Relaxed crystal structures

ZnSiO3 (Cmme), relaxed in r2SCAN:
{"group": "Cmme", "cell": {"a": 5.475, "b": 9.361, "c": 5.436}, "sites": [["Zn", "4a", 0.25, 0, 0], ["Si", "4g", 0, 0.25, 0.3386], ["O", "4f", 0.25, 0.25, 0.5], ["O", "8m", 0, 0.1066, 0.1726]]}

ZnGeO3 (Aem2), relaxed in r2SCAN:
{"group": "Aem2", "cell": {"a": 5.561, "b": 9.657, "c": 5.555}, "sites": [["Zn", "4a", 0, 0, 0], ["Ge", "4c", 0.3381, 0.25, 0.2088], ["O", "4c", 0.4108, 0.25, 0.8993], ["O", "8d", 0.1711, 0.1, 0.2504]]}

MgSiO3 (Cmme), relaxed in r2SCAN:
{"group": "Cmme", "cell": {"a": 5.468, "b": 9.488, "c": 5.38}, "sites": [["Mg", "4a", 0.25, 0, 0], ["Si", "4g", 0, 0.25, 0.3343], ["O", "4f", 0.25, 0.25, 0.5], ["O", "8m", 0, 0.1089, 0.1666]]}

TlTaO3 (Fd-3m), relaxed in r2SCAN:
{"group": "Fd-3m", "origin": 2, "cell": {"a": 10.662}, "sites": [["Tl", "16d", 0.5, 0.5, 0.5], ["Ta", "16c", 0, 0, 0], ["O", "48f", 0.3103, 0.125, 0.125]]}
